Relaxed structures from a DFT study of CF adsorbed on β-Si3N4(0001) with 6.0 NH2 and 6.0 NH per nm²

They can include metastable forms and reference structures, such as a clean host or a free molecule. Learned potentials proposed many of the starting structures, and made any amorphous part.

A slab (CFH45N69Si45, net moment 1 μB), relaxed in r2SCAN+rVV10 with the first 60 atoms held:
161
Lattice="13.1581 0 0 -6.5791 11.3953 0 0 0 26" pbc="T T F"
H 10.907 0.976 5
H 6.859 1.361 5
H 1.971 1.461 5
H 4.328 4.775 5
H 0.28 5.159 5
H 8.55 5.26 5
H -2.251 8.573 5
H 6.859 8.957 5
H 1.971 9.058 5
H 4.546 1.866 5.36
H -0.657 2.727 5.36
H 9.268 3.005 5.359
H -2.033 5.664 5.36
H 5.922 6.525 5.36
H 2.689 6.803 5.359
H 4.546 9.463 5.36
H -0.657 10.323 5.36
H -3.89 10.602 5.359
N 8.772 0 6.197
Si 10.487 0.212 6.197
Si 7.731 1.379 6.197
Si 1.52 2.207 6.197
N -0.203 2.392 6.197
N 4.609 2.426 6.197
N 8.752 2.779 6.197
N 2.193 3.798 6.197
Si 3.908 4.011 6.197
Si 1.152 5.177 6.197
Si 8.099 6.006 6.197
N -1.97 6.225 6.197
N 6.376 6.191 6.197
N 2.173 6.577 6.197
N -4.386 7.597 6.197
Si -2.672 7.809 6.197
Si 7.731 8.975 6.197
Si 1.52 9.804 6.197
N -0.203 9.989 6.197
N 4.609 10.023 6.197
N -4.406 10.375 6.197
N 4.386 0 7.649
N 10.985 1.02 7.649
N 1.97 1.372 7.649
N 6.782 1.406 7.649
Si 5.059 1.591 7.649
Si -1.152 2.42 7.649
Si 9.251 3.586 7.649
N -2.193 3.799 7.649
N 4.406 4.818 7.649
N 0.203 5.205 7.649
N 8.549 5.171 7.649
Si -1.52 5.389 7.649
Si 5.427 6.218 7.649
Si 2.672 7.384 7.649
N 4.386 7.597 7.649
N -2.173 8.617 7.649
N 1.97 8.969 7.649
N 6.782 9.003 7.649
Si 5.059 9.188 7.649
Si -1.152 10.017 7.649
Si -3.908 11.183 7.649
N 8.773 0 9.129
Si 10.492 0.2 9.101
Si 7.736 1.39 9.105
Si 1.506 2.211 9.091
N -0.219 2.392 9.097
N 4.613 2.412 9.094
N 8.759 2.793 9.095
N 2.192 3.798 9.134
Si 3.917 4 9.105
Si 1.159 5.192 9.104
Si 8.084 6.008 9.102
N -1.96 6.212 9.095
N 6.36 6.193 9.095
N 2.181 6.592 9.097
N -4.387 7.599 9.129
Si -2.665 7.798 9.103
Si 7.736 8.986 9.103
Si 1.506 9.805 9.102
N -0.218 9.985 9.093
N 4.62 10.012 9.095
N -4.401 10.39 9.096
N 10.991 1.004 10.556
N 1.951 1.371 10.554
N 6.794 1.415 10.556
Si 5.075 1.588 10.561
Si -1.176 2.412 10.551
Si 9.238 3.605 10.558
N 10.961 3.802 10.65
N 4.402 4.812 10.555
N 0.218 5.218 10.562
N 8.532 5.182 10.556
Si -1.505 5.389 10.559
Si 5.415 6.211 10.557
Si 2.671 7.404 10.559
N 4.388 7.604 10.649
N -2.171 8.599 10.556
N 1.953 8.975 10.557
N 6.797 9.028 10.561
Si 5.075 9.191 10.56
Si -1.16 10.001 10.555
Si -3.898 11.19 10.551
N -2.19 11.391 10.634
N -0.166 2.435 11.942
N 4.554 2.45 11.923
N 8.739 2.731 11.936
N 6.422 6.224 11.936
N -2.011 6.253 11.943
N 2.182 6.528 11.944
N -0.16 10.012 11.938
N 4.562 10.059 11.941
Si 10.464 0.233 12.02
Si 7.71 1.368 12.031
Si 1.525 2.264 11.953
Si 3.921 4.02 12.025
Si 1.148 5.176 12.025
Si 8.116 6.013 12.021
Si -2.675 7.825 12.028
Si 7.724 8.959 12.024
Si 1.534 9.809 12.021
N -4.4 10.338 11.957
N 8.766 0.004 12.177
N 2.2 3.804 12.186
N -4.382 7.604 12.177
H 9.479 2.706 12.635
H -0.488 3.153 12.595
H -2.429 5.622 12.626
H 2.937 6.477 12.629
H 6.076 6.885 12.63
H 4.135 9.425 12.618
H -3.612 10.246 12.606
H -0.501 10.698 12.612
H 4.269 1.855 12.742
H 1.593 0.278 13.151
N 10.892 1.146 13.422
N 6.737 1.27 13.438
N 4.338 4.913 13.443
N 0.152 5.08 13.434
N 8.678 5.184 13.428
N -2.253 8.736 13.419
N 6.726 8.903 13.429
N 2.106 8.982 13.426
N 1.811 1.254 13.457
H 6.032 9.627 13.545
H 11.859 1.39 13.564
H 5.977 1.897 13.649
H 8.338 4.246 13.584
H 5.321 5.113 13.561
H -0.522 5.82 13.575
H 1.797 8.033 13.573
H -1.297 9.001 13.591
C 3.192 1.241 14.11
H 1.105 1.526 14.149
H 7.16 0.892 14.27
H 10.447 0.855 14.281
H 3.972 4.464 14.274
H 0.666 4.886 14.283
H 8.644 5.733 14.276
H -2.775 8.584 14.268
H 7.218 8.72 14.293
H 2.059 9.521 14.28
F 3.015 0.244 15.079

A slab (CFH45N69Si45, net moment 1 μB), relaxed in r2SCAN+rVV10 with the first 60 atoms held:
161
Lattice="13.1581 0 0 -6.5791 11.3953 0 0 0 26" pbc="T T F"
H 10.907 0.976 5
H 6.859 1.361 5
H 1.971 1.461 5
H 4.328 4.775 5
H 0.28 5.159 5
H 8.55 5.26 5
H -2.251 8.573 5
H 6.859 8.957 5
H 1.971 9.058 5
H 4.546 1.866 5.36
H -0.657 2.727 5.36
H 9.268 3.005 5.359
H -2.033 5.664 5.36
H 5.922 6.525 5.36
H 2.689 6.803 5.359
H 4.546 9.463 5.36
H -0.657 10.323 5.36
H -3.89 10.602 5.359
N 8.772 0 6.197
Si 10.487 0.212 6.197
Si 7.731 1.379 6.197
Si 1.52 2.207 6.197
N -0.203 2.392 6.197
N 4.609 2.426 6.197
N 8.752 2.779 6.197
N 2.193 3.798 6.197
Si 3.908 4.011 6.197
Si 1.152 5.177 6.197
Si 8.099 6.006 6.197
N -1.97 6.225 6.197
N 6.376 6.191 6.197
N 2.173 6.577 6.197
N -4.386 7.597 6.197
Si -2.672 7.809 6.197
Si 7.731 8.975 6.197
Si 1.52 9.804 6.197
N -0.203 9.989 6.197
N 4.609 10.023 6.197
N -4.406 10.375 6.197
N 4.386 0 7.649
N 10.985 1.02 7.649
N 1.97 1.372 7.649
N 6.782 1.406 7.649
Si 5.059 1.591 7.649
Si -1.152 2.42 7.649
Si 9.251 3.586 7.649
N -2.193 3.799 7.649
N 4.406 4.818 7.649
N 0.203 5.205 7.649
N 8.549 5.171 7.649
Si -1.52 5.389 7.649
Si 5.427 6.218 7.649
Si 2.672 7.384 7.649
N 4.386 7.597 7.649
N -2.173 8.617 7.649
N 1.97 8.969 7.649
N 6.782 9.003 7.649
Si 5.059 9.188 7.649
Si -1.152 10.017 7.649
Si -3.908 11.183 7.649
Si 10.492 0.199 9.102
Si 7.738 1.39 9.103
Si 1.507 2.206 9.105
N -0.22 2.391 9.095
N 4.62 2.416 9.093
N 8.758 2.793 9.095
N 2.192 3.799 9.129
Si 3.913 3.999 9.103
Si 1.16 5.188 9.101
Si 8.082 6.005 9.104
N -1.962 6.212 9.097
N 6.358 6.189 9.097
N 2.178 6.591 9.095
N -4.385 7.596 9.134
Si -2.668 7.796 9.091
Si 7.735 8.989 9.104
Si 1.508 9.803 9.103
N -0.218 9.986 9.095
N 4.614 10.008 9.095
N -4.396 10.386 9.094
N 2.192 11.394 9.129
N 4.388 0.005 10.634
N 10.983 1.001 10.556
N 1.957 1.377 10.556
N 6.797 1.417 10.556
Si 5.077 1.591 10.555
Si -1.162 2.4 10.559
Si 9.243 3.599 10.559
N 4.41 4.801 10.557
N 0.214 5.218 10.557
N 8.53 5.177 10.562
Si -1.501 5.373 10.552
Si 5.41 6.207 10.559
Si 2.661 7.397 10.56
N 4.378 7.596 10.649
N -2.163 8.601 10.554
N 1.94 8.969 10.561
N 6.789 9.003 10.555
Si 5.072 9.181 10.556
Si -1.163 10.021 10.551
Si -3.913 11.197 10.561
N 10.964 3.793 10.65
N -0.156 2.404 11.936
N 4.568 2.452 11.938
N 8.749 2.729 11.943
N -2.026 6.237 11.942
N 6.413 6.223 11.944
N 2.166 6.519 11.941
N 4.556 10.047 11.935
N -4.399 10.315 11.922
Si 10.472 0.224 12.021
Si 7.718 1.368 12.027
Si 1.539 2.194 12.031
Si 3.897 4.021 12.021
Si 1.145 5.147 12.02
Si 8.101 6.003 12.025
Si -2.724 7.786 11.953
Si 7.715 8.983 12.025
Si 1.537 9.807 12.024
N -0.174 10.012 11.957
N 8.764 0 12.177
N 2.193 3.791 12.176
N 8.763 7.601 12.184
H 4.146 1.813 12.613
H 9.504 2.682 12.626
H -0.504 3.057 12.635
H -2.486 5.599 12.595
H 2.927 6.467 12.619
H 6.08 6.902 12.629
H 4.159 9.417 12.631
H -0.488 10.741 12.607
H -3.742 10.364 12.741
H -1.042 8.84 13.154
N 10.908 1.125 13.428
N 6.72 1.277 13.419
N 2.11 1.401 13.438
N 4.326 4.929 13.426
N 0.142 5.061 13.423
N 8.683 5.189 13.434
N 6.734 8.898 13.443
N 2.084 8.971 13.43
H 1.804 8.008 13.546
N -1.995 8.538 13.459
H 1.952 0.429 13.65
H 11.89 1.3 13.584
H 6.011 1.971 13.592
H 8.38 4.236 13.576
H 5.303 5.136 13.575
H -0.553 5.776 13.566
H 6.071 9.651 13.561
H -1.875 7.787 14.147
C -2.679 9.736 14.115
H 10.45 0.82 14.276
H 7.12 0.909 14.268
H 2.229 1.957 14.27
H 3.881 4.62 14.279
H 0.618 4.821 14.281
H 8.595 5.731 14.283
H 7.309 8.807 14.273
H 1.996 9.489 14.293
F -1.728 10.085 15.083

A slab (CFH45N69Si45, net moment 1 μB), relaxed in r2SCAN+rVV10 with the first 60 atoms held:
161
Lattice="13.1581 0 0 -6.5791 11.3953 0 0 0 26" pbc="T T F"
H 10.907 0.976 5
H 6.859 1.361 5
H 1.971 1.461 5
H 4.328 4.775 5
H 0.28 5.159 5
H 8.55 5.26 5
H -2.251 8.573 5
H 6.859 8.957 5
H 1.971 9.058 5
H 4.546 1.866 5.36
H -0.657 2.727 5.36
H 9.268 3.005 5.359
H -2.033 5.664 5.36
H 5.922 6.525 5.36
H 2.689 6.803 5.359
H 4.546 9.463 5.36
H -0.657 10.323 5.36
H -3.89 10.602 5.359
N 8.772 0 6.197
Si 10.487 0.212 6.197
Si 7.731 1.379 6.197
Si 1.52 2.207 6.197
N -0.203 2.392 6.197
N 4.609 2.426 6.197
N 8.752 2.779 6.197
N 2.193 3.798 6.197
Si 3.908 4.011 6.197
Si 1.152 5.177 6.197
Si 8.099 6.006 6.197
N -1.97 6.225 6.197
N 6.376 6.191 6.197
N 2.173 6.577 6.197
N -4.386 7.597 6.197
Si -2.672 7.809 6.197
Si 7.731 8.975 6.197
Si 1.52 9.804 6.197
N -0.203 9.989 6.197
N 4.609 10.023 6.197
N -4.406 10.375 6.197
N 4.386 0 7.649
N 10.985 1.02 7.649
N 1.97 1.372 7.649
N 6.782 1.406 7.649
Si 5.059 1.591 7.649
Si -1.152 2.42 7.649
Si 9.251 3.586 7.649
N -2.193 3.799 7.649
N 4.406 4.818 7.649
N 0.203 5.205 7.649
N 8.549 5.171 7.649
Si -1.52 5.389 7.649
Si 5.427 6.218 7.649
Si 2.672 7.384 7.649
N 4.386 7.597 7.649
N -2.173 8.617 7.649
N 1.97 8.969 7.649
N 6.782 9.003 7.649
Si 5.059 9.188 7.649
Si -1.152 10.017 7.649
Si -3.908 11.183 7.649
Si 10.488 0.199 9.09
Si 7.735 1.386 9.103
Si 1.507 2.208 9.103
N -0.22 2.394 9.096
N 4.617 2.41 9.097
N 8.76 2.79 9.099
N 2.192 3.798 9.129
Si 3.914 3.996 9.102
Si 1.161 5.191 9.101
Si 8.085 6.009 9.101
N -1.961 6.215 9.093
N 6.359 6.184 9.096
N 2.179 6.594 9.098
N -4.386 7.596 9.123
Si -2.667 7.8 9.101
Si 7.74 8.985 9.104
Si 1.504 9.801 9.108
N -0.221 9.988 9.095
N 4.62 10.013 9.094
N -4.401 10.39 9.095
N 2.193 11.394 9.125
N 10.977 1.02 10.545
Si -1.167 2.422 10.55
Si 5.084 9.169 10.544
N 1.941 1.374 10.56
N 6.795 1.407 10.557
Si 5.075 1.583 10.561
Si 9.245 3.61 10.551
N -2.193 3.81 10.647
N 4.407 4.794 10.559
N 0.216 5.215 10.556
N 8.537 5.185 10.558
Si -1.502 5.397 10.554
Si 5.411 6.199 10.555
Si 2.663 7.408 10.562
N 4.386 7.59 10.643
N -2.177 8.601 10.555
N 1.953 8.98 10.564
N 6.8 8.999 10.555
Si -1.164 10.002 10.559
Si -3.917 11.195 10.56
N -2.197 11.393 10.653
N 4.565 2.45 11.944
N 8.737 2.731 11.926
N 6.413 6.207 11.942
N -2.018 6.261 11.935
N 2.17 6.531 11.944
N -0.156 9.994 11.934
N 4.587 10.062 11.9
N -4.423 10.327 11.94
Si 10.444 0.186 11.952
Si 7.713 1.364 12.03
Si 1.53 2.203 12.026
N -0.181 2.425 11.959
Si 3.891 4.02 12.023
Si 1.147 5.168 12.019
Si 8.108 6.018 12.017
Si -2.688 7.835 12.024
Si 7.705 8.966 12.041
Si 1.536 9.793 12.055
N 8.768 0.007 12.159
N 2.183 3.794 12.177
N 8.767 7.6 12.182
H 4.163 1.816 12.633
H -0.458 3.193 12.578
H -2.367 5.621 12.643
H 2.923 6.486 12.63
H 6.072 6.893 12.616
H -3.685 10.312 12.642
H 4.453 9.506 12.737
H -0.529 10.601 12.659
H 9.137 3.113 12.772
H 12.012 1.347 13.268
N 2.073 1.374 13.437
N 4.314 4.927 13.429
N 0.133 5.079 13.42
N -2.246 8.721 13.436
N 6.721 8.883 13.449
N 11.098 0.911 13.486
N 6.769 1.312 13.457
N 8.615 5.17 13.454
N 1.987 9.067 13.525
H 1.728 0.437 13.592
H 5.284 5.16 13.574
H -0.486 5.86 13.586
H -1.268 8.877 13.629
H 6.068 2.006 13.656
H 1.901 8.079 13.686
H 8.011 4.417 13.758
H 6.136 9.655 13.781
H 10.502 1.651 13.862
H 2.68 9.522 14.11
H 8.771 5.794 14.235
H 7.182 8.453 14.239
H 7.176 0.895 14.28
H 2.01 1.92 14.286
H 3.869 4.63 14.285
H 0.626 4.829 14.267
H -2.757 8.487 14.275
C 4.642 11.171 14.551
F 11.23 0.528 15.726

A slab (CFH45N69Si45, net moment 1 μB), relaxed in r2SCAN+rVV10 with the first 60 atoms held:
161
Lattice="13.1581 0 0 -6.5791 11.3953 0 0 0 26" pbc="T T F"
H 10.907 0.976 5
H 6.859 1.361 5
H 1.971 1.461 5
H 4.328 4.775 5
H 0.28 5.159 5
H 8.55 5.26 5
H -2.251 8.573 5
H 6.859 8.957 5
H 1.971 9.058 5
H 4.546 1.866 5.36
H -0.657 2.727 5.36
H 9.268 3.005 5.359
H -2.033 5.664 5.36
H 5.922 6.525 5.36
H 2.689 6.803 5.359
H 4.546 9.463 5.36
H -0.657 10.323 5.36
H -3.89 10.602 5.359
N 8.772 0 6.197
Si 10.487 0.212 6.197
Si 7.731 1.379 6.197
Si 1.52 2.207 6.197
N -0.203 2.392 6.197
N 4.609 2.426 6.197
N 8.752 2.779 6.197
N 2.193 3.798 6.197
Si 3.908 4.011 6.197
Si 1.152 5.177 6.197
Si 8.099 6.006 6.197
N -1.97 6.225 6.197
N 6.376 6.191 6.197
N 2.173 6.577 6.197
N -4.386 7.597 6.197
Si -2.672 7.809 6.197
Si 7.731 8.975 6.197
Si 1.52 9.804 6.197
N -0.203 9.989 6.197
N 4.609 10.023 6.197
N -4.406 10.375 6.197
N 4.386 0 7.649
N 10.985 1.02 7.649
N 1.97 1.372 7.649
N 6.782 1.406 7.649
Si 5.059 1.591 7.649
Si -1.152 2.42 7.649
Si 9.251 3.586 7.649
N -2.193 3.799 7.649
N 4.406 4.818 7.649
N 0.203 5.205 7.649
N 8.549 5.171 7.649
Si -1.52 5.389 7.649
Si 5.427 6.218 7.649
Si 2.672 7.384 7.649
N 4.386 7.597 7.649
N -2.173 8.617 7.649
N 1.97 8.969 7.649
N 6.782 9.003 7.649
Si 5.059 9.188 7.649
Si -1.152 10.017 7.649
Si -3.908 11.183 7.649
N 8.773 0.001 9.129
Si 10.494 0.202 9.102
Si 7.738 1.39 9.102
Si 1.506 2.207 9.102
N -0.218 2.39 9.095
N 4.618 2.413 9.098
N 8.76 2.791 9.094
N 2.192 3.798 9.126
Si 3.911 3.998 9.099
Si 1.158 5.187 9.101
Si 8.086 6.007 9.102
N -1.962 6.212 9.095
N 6.361 6.192 9.093
N 2.181 6.59 9.097
N -4.386 7.598 9.13
Si -2.665 7.797 9.102
Si 7.739 8.988 9.101
Si 1.506 9.806 9.101
N -0.22 9.988 9.097
N 4.617 10.01 9.095
N -4.399 10.39 9.098
N 4.407 4.807 10.548
N 10.993 1.004 10.556
N 1.956 1.379 10.557
N 6.797 1.413 10.556
Si 5.079 1.588 10.561
Si -1.16 2.409 10.558
Si 9.246 3.6 10.556
N -2.193 3.797 10.649
N 0.213 5.211 10.553
N 8.533 5.173 10.553
Si -1.506 5.384 10.556
Si 5.417 6.208 10.554
Si 2.667 7.402 10.557
N -2.17 8.6 10.558
N 1.958 8.978 10.555
N 6.793 9.014 10.554
Si 5.074 9.187 10.556
Si -1.165 10.005 10.559
Si -3.914 11.2 10.562
N 4.385 0.001 10.657
N 4.387 7.599 10.658
N -0.149 2.42 11.938
N 4.581 2.461 11.945
N 8.747 2.726 11.934
N -2.017 6.248 11.94
N 6.418 6.213 11.937
N 2.156 6.529 11.93
N -0.158 10.013 11.942
N 4.565 10.054 11.938
N -4.416 10.322 11.945
Si 10.477 0.233 12.02
Si 7.722 1.364 12.023
Si 1.548 2.216 12.02
Si 3.909 4.025 12.013
Si 1.14 5.162 12.016
Si 8.114 5.995 12.02
Si -2.685 7.82 12.019
Si 7.722 8.953 12.014
Si 1.537 9.808 12.016
N 8.774 -0.001 12.181
N 2.201 3.811 12.165
N 8.768 7.59 12.179
H 4.196 1.832 12.647
H 9.484 2.715 12.637
H -0.493 3.088 12.627
H -2.435 5.615 12.621
H 6.122 6.923 12.603
H 4.142 9.422 12.617
H -3.66 10.279 12.628
H -0.495 10.695 12.621
H 2.783 6.619 12.726
N 10.919 1.13 13.427
N 6.733 1.287 13.437
N 2.116 1.398 13.429
N 0.154 5.088 13.432
N 8.682 5.17 13.43
N -2.251 8.724 13.427
N 6.703 8.868 13.422
N 2.096 8.982 13.436
H 6.062 9.641 13.546
H 1.8 0.455 13.598
H 11.897 1.335 13.571
H 6.136 2.081 13.628
H 8.283 4.253 13.584
C 4.504 4.808 13.604
H -0.522 5.824 13.571
H 1.711 8.068 13.627
H -1.273 8.939 13.558
H 4.676 6.807 13.954
F 5.596 4.2 14.216
N 4.117 5.992 14.214
H 10.468 0.837 14.282
H 7.244 1.023 14.268
H 2.125 1.953 14.272
H 0.666 4.885 14.28
H 8.58 5.73 14.266
H -2.674 8.392 14.283
H 7.224 8.692 14.272
H 2.067 9.559 14.266
H 4.11 5.925 15.227
